Relaxed structures from a DFT study of aniline adsorbed on bare β-Mo2N(001)

They can include metastable forms and reference structures, such as a clean host or a free molecule. Learned potentials proposed many of the starting structures, and made any amorphous part.

A slab (C6H7Mo64N33), relaxed in r2SCAN+rVV10 with the first 48 atoms held:
110
Lattice="12.0144 0 0 0 12.0144 0 0 0 27" pbc="T T F"
Mo 3.004 0 5
Mo 9.011 0 5
Mo 0 3.004 5
Mo 6.007 3.004 5
Mo 3.004 6.007 5
Mo 9.011 6.007 5
Mo 0 9.011 5
Mo 6.007 9.011 5
N 4.505 1.502 5.111
N 10.513 1.502 5.111
N 1.502 4.505 5.111
N 7.509 4.505 5.111
N 4.505 7.509 5.111
N 10.513 7.509 5.111
N 1.502 10.513 5.111
N 7.509 10.513 5.111
Mo 0 0 5.221
Mo 6.007 0 5.221
Mo 3.004 3.004 5.221
Mo 9.011 3.004 5.221
Mo 0 6.007 5.221
Mo 6.007 6.007 5.221
Mo 3.004 9.011 5.221
Mo 9.011 9.011 5.221
Mo 1.502 1.502 6.975
Mo 7.509 1.502 6.975
Mo 4.505 4.505 6.975
Mo 10.513 4.505 6.975
Mo 1.502 7.509 6.975
Mo 7.509 7.509 6.975
Mo 4.505 10.513 6.975
Mo 10.513 10.513 6.975
N 3.004 0 7.085
N 9.011 0 7.085
N 0 3.004 7.085
N 6.007 3.004 7.085
N 3.004 6.007 7.085
N 9.011 6.007 7.085
N 0 9.011 7.085
N 6.007 9.011 7.085
Mo 4.505 1.502 7.196
Mo 10.513 1.502 7.196
Mo 1.502 4.505 7.196
Mo 7.509 4.505 7.196
Mo 4.505 7.509 7.196
Mo 10.513 7.509 7.196
Mo 1.502 10.513 7.196
Mo 7.509 10.513 7.196
Mo 3.003 3.003 8.913
N 1.506 1.504 9.053
N 7.51 1.502 9.078
N 4.503 4.502 9.061
N 10.514 4.507 9.079
N 1.501 7.514 9.075
N 7.502 7.502 9.093
N 4.505 10.515 9.078
N 10.52 10.522 9.095
Mo 0.022 0.028 9.221
Mo 9.012 3.005 9.192
Mo 5.982 5.982 9.223
Mo 12.002 6.021 9.18
Mo 3.005 9.016 9.187
Mo 9.011 9.011 9.184
Mo 6.016 12.004 9.186
Mo 2.998 0.008 9.313
Mo 9.014 0.001 9.31
Mo 0.007 3.003 9.314
Mo 6.015 3.009 9.307
Mo 3.017 6.023 9.293
Mo 9.011 6.008 9.313
Mo 0.003 9.018 9.311
Mo 6.005 9.005 9.311
N 3 2.991 10.91
Mo 4.476 1.539 10.998
Mo 10.491 1.501 10.972
Mo 1.552 4.474 10.996
Mo 7.53 4.504 10.972
Mo 4.506 7.528 10.973
Mo 10.509 7.513 10.986
Mo 1.5 10.495 10.97
Mo 7.516 10.506 10.984
Mo 1.442 1.467 11.114
Mo 7.517 1.485 11.061
Mo 10.506 4.521 11.063
Mo 4.54 4.561 11.114
Mo 1.486 7.509 11.057
Mo 7.512 7.514 11.079
Mo 4.525 10.507 11.061
Mo 10.509 10.508 11.082
N 9.012 3.003 11.382
N 6.039 6.036 11.417
N 11.998 6.021 11.364
N 3.002 9.01 11.377
N 9.011 9.009 11.381
N 6.029 11.996 11.366
N 11.985 11.984 11.425
C 1.892 3.915 13.14
C 4.129 1.999 13.191
C 1.668 2.449 13.298
C 4.361 3.461 13.255
C 3.28 4.366 13.267
C 2.76 1.571 13.46
H 3.45 5.371 13.638
H 4.875 1.407 13.722
H 5.307 3.789 13.675
H 1.173 4.53 13.682
H 0.734 2.15 13.771
H 3.25 11.644 13.803
N 2.58 0.34 14.07
H 1.633 11.998 14.058

A slab (C6H7Mo64N33), relaxed in r2SCAN+rVV10 with the first 48 atoms held:
110
Lattice="12.0144 0 0 0 12.0144 0 0 0 27" pbc="T T F"
Mo 3.004 0 5
Mo 9.011 0 5
Mo 0 3.004 5
Mo 6.007 3.004 5
Mo 3.004 6.007 5
Mo 9.011 6.007 5
Mo 0 9.011 5
Mo 6.007 9.011 5
N 4.505 1.502 5.111
N 10.513 1.502 5.111
N 1.502 4.505 5.111
N 7.509 4.505 5.111
N 4.505 7.509 5.111
N 10.513 7.509 5.111
N 1.502 10.513 5.111
N 7.509 10.513 5.111
Mo 0 0 5.221
Mo 6.007 0 5.221
Mo 3.004 3.004 5.221
Mo 9.011 3.004 5.221
Mo 0 6.007 5.221
Mo 6.007 6.007 5.221
Mo 3.004 9.011 5.221
Mo 9.011 9.011 5.221
Mo 1.502 1.502 6.975
Mo 7.509 1.502 6.975
Mo 4.505 4.505 6.975
Mo 10.513 4.505 6.975
Mo 1.502 7.509 6.975
Mo 7.509 7.509 6.975
Mo 4.505 10.513 6.975
Mo 10.513 10.513 6.975
N 3.004 0 7.085
N 9.011 0 7.085
N 0 3.004 7.085
N 6.007 3.004 7.085
N 3.004 6.007 7.085
N 9.011 6.007 7.085
N 0 9.011 7.085
N 6.007 9.011 7.085
Mo 4.505 1.502 7.196
Mo 10.513 1.502 7.196
Mo 1.502 4.505 7.196
Mo 7.509 4.505 7.196
Mo 4.505 7.509 7.196
Mo 10.513 7.509 7.196
Mo 1.502 10.513 7.196
Mo 7.509 10.513 7.196
N 1.488 1.505 9.038
Mo 0.023 0.01 9.148
N 7.501 1.494 9.082
N 4.498 4.492 9.075
N 10.511 4.511 9.086
N 1.503 7.52 9.07
N 7.51 7.507 9.086
Mo 3.01 9.017 9.143
N 4.512 10.507 9.057
N 10.519 10.514 9.073
Mo 2.971 2.986 9.171
Mo 9.002 3.004 9.187
Mo 6.013 5.991 9.184
Mo 12.011 6.023 9.188
Mo 9.023 9.016 9.19
Mo 6 11.988 9.198
Mo 3.014 0.018 9.258
Mo 9.018 0.006 9.306
Mo 0.001 3.006 9.315
Mo 6.03 3.028 9.302
Mo 3.005 6.008 9.295
Mo 9.011 6.01 9.313
Mo 6.005 9.009 9.307
Mo 11.985 8.978 9.297
Mo 4.5 1.493 10.981
Mo 10.515 1.496 10.972
Mo 1.5 4.52 10.968
Mo 7.504 4.497 10.969
Mo 4.508 7.49 10.969
Mo 10.51 7.516 10.968
Mo 7.505 10.512 10.983
Mo 7.57 1.523 11.066
Mo 10.527 4.478 11.068
Mo 4.536 4.594 11.061
Mo 1.456 7.425 11.058
Mo 7.483 7.533 11.07
Mo 1.552 10.538 11.075
Mo 10.456 10.482 11.063
Mo 4.419 10.593 11.082
N 11.969 0 11.233
Mo 1.606 1.433 11.153
N 3.019 8.899 11.246
N 6.052 0.004 11.336
N 3.011 3.098 11.285
N 9.022 3.019 11.39
N 6.054 6.014 11.395
N 11.966 5.989 11.396
N 8.997 8.991 11.393
C 2.865 11.258 12.881
C 2.838 0.7 13.029
N 4.134 1.334 13.143
H 3.848 10.764 13.151
C 1.701 10.521 13.348
C 1.666 1.364 13.51
H 4.808 0.755 13.639
H 4.072 2.241 13.592
H 1.858 9.483 13.618
H 1.776 2.389 13.849
C 0.634 11.226 14.011
C 0.605 0.569 14.074
H 11.846 10.64 14.447
H 11.785 1.084 14.538

A slab (C6H7Mo64N33), relaxed in r2SCAN+rVV10 with the first 48 atoms held:
110
Lattice="12.0144 0 0 0 12.0144 0 0 0 27" pbc="T T F"
Mo 3.004 0 5
Mo 9.011 0 5
Mo 0 3.004 5
Mo 6.007 3.004 5
Mo 3.004 6.007 5
Mo 9.011 6.007 5
Mo 0 9.011 5
Mo 6.007 9.011 5
N 4.505 1.502 5.111
N 10.513 1.502 5.111
N 1.502 4.505 5.111
N 7.509 4.505 5.111
N 4.505 7.509 5.111
N 10.513 7.509 5.111
N 1.502 10.513 5.111
N 7.509 10.513 5.111
Mo 0 0 5.221
Mo 6.007 0 5.221
Mo 3.004 3.004 5.221
Mo 9.011 3.004 5.221
Mo 0 6.007 5.221
Mo 6.007 6.007 5.221
Mo 3.004 9.011 5.221
Mo 9.011 9.011 5.221
Mo 1.502 1.502 6.975
Mo 7.509 1.502 6.975
Mo 4.505 4.505 6.975
Mo 10.513 4.505 6.975
Mo 1.502 7.509 6.975
Mo 7.509 7.509 6.975
Mo 4.505 10.513 6.975
Mo 10.513 10.513 6.975
N 3.004 0 7.085
N 9.011 0 7.085
N 0 3.004 7.085
N 6.007 3.004 7.085
N 3.004 6.007 7.085
N 9.011 6.007 7.085
N 0 9.011 7.085
N 6.007 9.011 7.085
Mo 4.505 1.502 7.196
Mo 10.513 1.502 7.196
Mo 1.502 4.505 7.196
Mo 7.509 4.505 7.196
Mo 4.505 7.509 7.196
Mo 10.513 7.509 7.196
Mo 1.502 10.513 7.196
Mo 7.509 10.513 7.196
Mo 3.012 3.006 8.975
N 1.521 1.51 9.05
N 7.514 1.511 9.091
N 4.504 4.507 9.06
N 10.502 4.509 9.064
Mo 11.997 6.019 9.13
N 1.501 7.502 9.066
N 7.5 7.504 9.094
N 4.51 10.505 9.082
N 10.52 10.531 9.091
Mo 0.03 0.037 9.212
Mo 9.02 3.016 9.216
Mo 5.977 5.977 9.228
Mo 3.005 8.998 9.188
Mo 8.997 9.024 9.186
Mo 6.024 12.011 9.193
Mo 6.002 3.016 9.32
Mo 11.973 2.957 9.25
Mo 3.047 6.048 9.3
Mo 9.007 6.008 9.311
Mo 6.008 9.009 9.313
Mo 12.009 9.014 9.297
Mo 2.998 12.002 9.295
Mo 9.004 12.009 9.313
Mo 4.478 1.504 10.927
Mo 10.537 1.533 11.011
N 3.015 2.986 11.011
Mo 1.452 4.458 10.973
Mo 7.526 4.508 11.002
Mo 4.513 7.524 10.975
Mo 10.505 7.533 10.964
Mo 1.514 10.498 10.966
Mo 7.514 10.522 10.969
Mo 1.319 1.472 11.143
Mo 7.451 1.496 11.076
Mo 10.605 4.445 11.073
Mo 4.539 4.565 11.127
Mo 7.535 7.503 11.077
Mo 1.542 7.573 11.051
Mo 10.482 10.442 11.075
Mo 4.493 10.553 11.061
N 11.995 6.12 11.238
N 8.991 2.997 11.366
N 6.038 6.041 11.42
N 3.043 9.032 11.389
N 8.964 9.01 11.401
N 11.96 11.884 11.363
N 5.998 12.009 11.39
C 0.288 3.782 12.907
C 0.263 2.317 13
H 11.38 4.316 13.232
C 1.528 4.473 13.2
H 11.303 1.861 13.258
N 3.963 4.376 13.439
C 1.437 1.611 13.452
H 1.471 5.505 13.54
C 2.69 3.703 13.579
C 2.638 2.354 13.75
H 3.922 5.322 13.809
H 1.315 0.622 13.877
H 4.693 3.875 13.936
H 3.544 1.797 13.982

A slab (C6H7Mo64N33), relaxed in r2SCAN+rVV10 with the first 48 atoms held:
110
Lattice="12.0144 0 0 0 12.0144 0 0 0 27" pbc="T T F"
Mo 3.004 0 5
Mo 9.011 0 5
Mo 0 3.004 5
Mo 6.007 3.004 5
Mo 3.004 6.007 5
Mo 9.011 6.007 5
Mo 0 9.011 5
Mo 6.007 9.011 5
N 4.505 1.502 5.111
N 10.513 1.502 5.111
N 1.502 4.505 5.111
N 7.509 4.505 5.111
N 4.505 7.509 5.111
N 10.513 7.509 5.111
N 1.502 10.513 5.111
N 7.509 10.513 5.111
Mo 0 0 5.221
Mo 6.007 0 5.221
Mo 3.004 3.004 5.221
Mo 9.011 3.004 5.221
Mo 0 6.007 5.221
Mo 6.007 6.007 5.221
Mo 3.004 9.011 5.221
Mo 9.011 9.011 5.221
Mo 1.502 1.502 6.975
Mo 7.509 1.502 6.975
Mo 4.505 4.505 6.975
Mo 10.513 4.505 6.975
Mo 1.502 7.509 6.975
Mo 7.509 7.509 6.975
Mo 4.505 10.513 6.975
Mo 10.513 10.513 6.975
N 3.004 0 7.085
N 9.011 0 7.085
N 0 3.004 7.085
N 6.007 3.004 7.085
N 3.004 6.007 7.085
N 9.011 6.007 7.085
N 0 9.011 7.085
N 6.007 9.011 7.085
Mo 4.505 1.502 7.196
Mo 10.513 1.502 7.196
Mo 1.502 4.505 7.196
Mo 7.509 4.505 7.196
Mo 4.505 7.509 7.196
Mo 10.513 7.509 7.196
Mo 1.502 10.513 7.196
Mo 7.509 10.513 7.196
N 10.508 4.493 9.043
N 7.502 7.516 9.011
N 1.509 1.497 9.084
N 7.51 1.508 9.068
Mo 9.021 3.017 9.102
N 4.516 4.51 9.077
N 1.488 7.502 9.086
N 4.511 10.516 9.092
N 10.504 10.502 9.089
Mo 6.019 0.019 9.198
Mo 3.026 2.999 9.191
Mo 6.026 6.015 9.161
Mo 11.977 5.973 9.191
Mo 2.991 9.021 9.189
Mo 8.994 8.99 9.197
Mo 0.002 11.997 9.195
Mo 9.023 0.011 9.307
Mo 0.008 2.998 9.307
Mo 5.988 2.989 9.3
Mo 3.002 6.011 9.3
Mo 9.008 6.036 9.282
Mo 0.008 9.016 9.307
Mo 6.012 8.999 9.311
Mo 3.007 12.012 9.313
Mo 4.512 1.492 10.967
Mo 10.509 1.512 10.963
Mo 1.523 4.497 10.962
Mo 4.473 7.502 10.964
Mo 10.495 7.481 11.003
Mo 1.499 10.506 10.97
Mo 7.516 10.525 10.974
Mo 7.467 1.447 11.064
Mo 1.482 1.515 11.065
Mo 4.436 4.463 11.063
Mo 7.543 4.535 11.064
Mo 1.566 7.549 11.073
Mo 7.554 7.476 11.093
Mo 4.526 10.485 11.077
Mo 10.541 10.569 11.075
N 9.026 2.979 11.165
Mo 10.489 4.66 11.153
N 0.119 6.032 11.316
N 5.925 6.022 11.269
N 9.025 9.046 11.332
N 0.019 0.014 11.393
N 2.993 2.96 11.396
N 3.013 9.052 11.397
N 5.989 11.995 11.399
C 9.798 5.765 13.015
C 8.349 5.763 13.11
H 10.293 6.733 13.242
N 7.726 7.056 13.255
C 7.635 4.58 13.43
C 10.508 4.562 13.437
H 6.6 4.691 13.743
H 6.828 6.992 13.721
H 8.322 7.714 13.749
H 11.528 4.686 13.783
C 8.384 3.454 13.949
C 9.742 3.466 13.976
H 7.826 2.601 14.32
H 10.285 2.619 14.386

A slab (C6H7Mo64N33), relaxed in rev-vdW-DF2 with the first 48 atoms held:
110
Lattice="12.0456 0 0 0 12.0456 0 0 0 27.0702" pbc="T T F"
Mo 3.012 0 5.013
Mo 9.034 0 5.013
Mo 0 3.012 5.013
Mo 6.023 3.012 5.013
Mo 3.012 6.023 5.013
Mo 9.034 6.023 5.013
Mo 0 9.034 5.013
Mo 6.023 9.034 5.013
N 4.517 1.506 5.124
N 10.54 1.506 5.124
N 1.506 4.517 5.124
N 7.529 4.517 5.124
N 4.517 7.529 5.124
N 10.54 7.529 5.124
N 1.506 10.54 5.124
N 7.529 10.54 5.124
Mo 0 0 5.235
Mo 6.023 0 5.235
Mo 3.012 3.012 5.235
Mo 9.034 3.012 5.235
Mo 0 6.023 5.235
Mo 6.023 6.023 5.235
Mo 3.012 9.034 5.235
Mo 9.034 9.034 5.235
Mo 1.506 1.506 6.993
Mo 7.529 1.506 6.993
Mo 4.517 4.517 6.993
Mo 10.54 4.517 6.993
Mo 1.506 7.529 6.993
Mo 7.529 7.529 6.993
Mo 4.517 10.54 6.993
Mo 10.54 10.54 6.993
N 3.012 0 7.103
N 9.034 0 7.103
N 0 3.012 7.103
N 6.023 3.012 7.103
N 3.012 6.023 7.103
N 9.034 6.023 7.103
N 0 9.034 7.103
N 6.023 9.034 7.103
Mo 4.517 1.506 7.215
Mo 10.54 1.506 7.215
Mo 1.506 4.517 7.215
Mo 7.529 4.517 7.215
Mo 4.517 7.529 7.215
Mo 10.54 7.529 7.215
Mo 1.506 10.54 7.215
Mo 7.529 10.54 7.215
Mo 3.01 3.011 8.95
N 1.507 1.505 9.075
N 7.529 1.505 9.105
N 4.517 4.517 9.082
N 10.542 4.518 9.106
N 1.504 7.532 9.102
N 7.522 7.522 9.118
N 4.516 10.542 9.105
N 10.546 10.547 9.12
Mo 0.018 0.023 9.242
Mo 9.036 3.013 9.213
Mo 6.002 6.002 9.245
Mo 12.035 6.034 9.204
Mo 3.013 9.039 9.208
Mo 9.034 9.034 9.206
Mo 6.03 12.035 9.208
Mo 3.003 0.005 9.33
Mo 9.037 0.001 9.331
Mo 0.005 3.008 9.33
Mo 6.033 3.02 9.323
Mo 3.028 6.04 9.311
Mo 9.035 6.024 9.333
Mo 0.003 9.04 9.331
Mo 6.021 9.03 9.331
Mo 4.491 1.54 11.03
Mo 10.52 1.505 11.011
N 3.01 2.999 10.953
Mo 1.552 4.487 11.028
Mo 7.549 4.518 11.013
Mo 4.519 7.546 11.014
Mo 10.537 7.532 11.025
Mo 1.502 10.523 11.01
Mo 7.534 10.534 11.024
Mo 1.452 1.48 11.145
Mo 7.537 1.492 11.094
Mo 10.534 4.529 11.097
Mo 4.546 4.564 11.143
Mo 1.493 7.528 11.09
Mo 7.531 7.533 11.112
Mo 4.532 10.535 11.095
Mo 10.538 10.537 11.114
N 9.035 3.011 11.4
N 6.049 6.046 11.433
N 12.031 6.035 11.384
N 3.01 9.033 11.393
N 9.034 9.033 11.396
N 6.042 12.03 11.386
N 12.021 12.022 11.44
C 4.143 2.003 13.233
C 1.898 3.919 13.184
C 1.673 2.45 13.334
C 4.373 3.469 13.295
C 3.287 4.376 13.307
C 2.772 1.568 13.502
H 5.327 3.801 13.715
H 1.169 4.54 13.721
H 3.456 5.39 13.678
H 4.899 1.408 13.761
H 0.731 2.151 13.809
H 3.272 11.664 13.863
N 2.592 0.337 14.115
H 1.639 12.021 14.118

A slab (C6H7Mo64N33), relaxed in vdW-DF2 with the first 48 atoms held:
110
Lattice="12.3616 0 0 0 12.3616 0 0 0 27.7803" pbc="T T F"
Mo 3.091 0 5.144
Mo 9.271 0 5.144
Mo 0 3.091 5.144
Mo 6.181 3.091 5.144
Mo 3.091 6.181 5.144
Mo 9.271 6.181 5.144
Mo 0 9.271 5.144
Mo 6.181 9.271 5.144
N 4.635 1.545 5.259
N 10.817 1.545 5.259
N 1.545 4.635 5.259
N 7.726 4.635 5.259
N 4.635 7.726 5.259
N 10.817 7.726 5.259
N 1.545 10.817 5.259
N 7.726 10.817 5.259
Mo 0 0 5.372
Mo 6.181 0 5.372
Mo 3.091 3.091 5.372
Mo 9.271 3.091 5.372
Mo 0 6.181 5.372
Mo 6.181 6.181 5.372
Mo 3.091 9.271 5.372
Mo 9.271 9.271 5.372
Mo 1.545 1.545 7.177
Mo 7.726 1.545 7.177
Mo 4.635 4.635 7.177
Mo 10.817 4.635 7.177
Mo 1.545 7.726 7.177
Mo 7.726 7.726 7.177
Mo 4.635 10.817 7.177
Mo 10.817 10.817 7.177
N 3.091 0 7.29
N 9.271 0 7.29
N 0 3.091 7.29
N 6.181 3.091 7.29
N 3.091 6.181 7.29
N 9.271 6.181 7.29
N 0 9.271 7.29
N 6.181 9.271 7.29
Mo 4.635 1.545 7.404
Mo 10.817 1.545 7.404
Mo 1.545 4.635 7.404
Mo 7.726 4.635 7.404
Mo 4.635 7.726 7.404
Mo 10.817 7.726 7.404
Mo 1.545 10.817 7.404
Mo 7.726 10.817 7.404
Mo 3.089 3.09 9.167
N 1.552 1.547 9.33
N 4.631 4.631 9.339
N 7.724 1.545 9.359
N 10.82 4.636 9.36
N 1.544 7.728 9.355
N 7.718 7.718 9.375
N 4.635 10.821 9.358
N 10.824 10.825 9.377
Mo 0.02 0.024 9.496
Mo 9.273 3.093 9.462
Mo 6.158 6.158 9.499
Mo 12.349 6.194 9.457
Mo 3.093 9.276 9.456
Mo 9.271 9.272 9.453
Mo 6.19 12.348 9.464
Mo 3.073 0.002 9.628
Mo 9.271 -0.001 9.62
Mo 0.007 3.081 9.623
Mo 6.191 3.104 9.618
Mo 3.115 6.2 9.603
Mo 9.277 6.186 9.623
Mo 0.001 9.275 9.621
Mo 6.181 9.27 9.621
N 3.093 3.078 11.22
Mo 10.784 1.55 11.319
Mo 4.602 1.599 11.33
Mo 1.603 4.581 11.33
Mo 7.76 4.631 11.32
Mo 10.81 7.732 11.333
Mo 4.63 7.756 11.322
Mo 1.547 10.786 11.32
Mo 7.736 10.809 11.333
Mo 7.727 1.528 11.403
Mo 4.689 4.711 11.449
Mo 10.82 4.654 11.406
Mo 1.528 7.713 11.399
Mo 7.727 7.73 11.422
Mo 4.655 10.821 11.405
Mo 10.817 10.82 11.424
Mo 1.462 1.499 11.456
N 9.274 3.09 11.705
N 6.222 6.218 11.749
N 12.345 6.194 11.695
N 3.089 9.27 11.697
N 9.273 9.272 11.701
N 6.205 12.343 11.697
N 12.327 12.326 11.76
C 4.28 2.124 13.63
C 1.97 3.953 13.573
C 1.791 2.465 13.733
C 4.453 3.605 13.716
C 3.333 4.457 13.744
C 2.932 1.643 13.94
H 5.07 1.56 14.123
H 5.395 3.969 14.113
H 1.204 4.545 14.074
H 3.46 5.482 14.073
H 0.872 2.148 14.221
H 3.54 12.096 14.393
N 2.808 0.411 14.573
H 1.886 12.354 14.585
